Relaxed structures: P213 RhSi(100) on Fm-3m NbC(100)

1 cell of RhSi(100) on 2 of NbC(100), with [001] along [001]; the film is strained by −4.3% and −4.3% in the plane and +7.1% along its normal. The learned potential PET-MAD placed the film on the substrate, for up to three pairs of terminations. DFT then relaxed up to 6 Å on each side of the interface, with the rest of the substrate held and the rest of the film rigid, and the same atoms of each slab alone.

The interface (12 C, 12 Nb, 10 Rh and 10 Si atoms), relaxed in r2SCAN+rVV10:
44
Lattice="3.1643 3.1643 0 -3.1643 3.1643 0 0 0 38.4" pbc="T T F"
C -3.161 3.164 7.125
C 0.004 3.164 7.125
Nb -1.579 1.585 7.342
Nb -1.578 4.749 7.342
C -1.58 1.581 9.407
C -1.58 4.746 9.407
Nb -3.162 3.164 9.462
Nb 0.002 3.164 9.462
C 0 0 11.659
Nb -1.582 1.582 11.659
Nb 1.582 1.582 11.659
C 0 3.164 11.659
C -1.582 1.582 13.911
Nb -3.163 3.163 13.942
Nb 0.002 3.164 13.941
C -1.579 4.748 13.9
Nb -1.574 4.749 16.124
C 0.007 3.17 16.17
Nb 1.577 4.741 16.174
C -0.002 6.322 16.166
Nb 0.036 0.036 18.294
Nb -0.016 3.146 18.356
C -1.58 4.747 18.357
C -1.579 1.584 18.508
Rh -1.262 5.045 20.378
Si 1.085 4.217 20.525
Si -2.781 3.429 21.357
Rh -0.577 2.581 21.549
Rh 1.718 3.401 22.907
Si -0.55 4.4 23.103
Si 0.073 1.854 23.887
Rh -2.109 2.759 24.035
Rh -1.228 5.054 25.452
Si 1.013 4.06 25.597
Si -2.752 3.435 26.417
Rh -0.588 2.524 26.528
Rh 1.7 3.387 27.929
Si -0.543 4.383 28.084
Si 0.057 1.839 28.949
Rh -2.104 2.768 28.958
Rh -1.173 5.074 30.397
Si 1.039 4.06 30.653
Rh -0.597 2.482 31.347
Si -2.767 3.487 31.345

The strained slab of P213 RhSi(100) alone (10 Rh and 10 Si atoms), relaxed in r2SCAN+rVV10:
20
Lattice="3.1643 3.1643 0 -3.1643 3.1643 0 0 0 24" pbc="T T F"
Rh -1.16 5.099 6.627
Si 0.981 4.096 6.686
Si -2.736 3.474 7.39
Rh -0.595 2.503 7.604
Rh 1.67 3.455 9.034
Si -0.564 4.449 9.044
Si 0.062 1.893 9.952
Rh -2.117 2.818 10.027
Rh -1.188 5.058 11.475
Si 1.047 4.068 11.563
Si -2.731 3.449 12.409
Rh -0.567 2.538 12.519
Rh 1.722 3.401 13.92
Si -0.522 4.397 14.075
Si 0.078 1.853 14.941
Rh -2.083 2.782 14.949
Rh -1.152 5.088 16.388
Si 1.06 4.074 16.644
Rh -0.576 2.496 17.338
Si -2.746 3.501 17.337
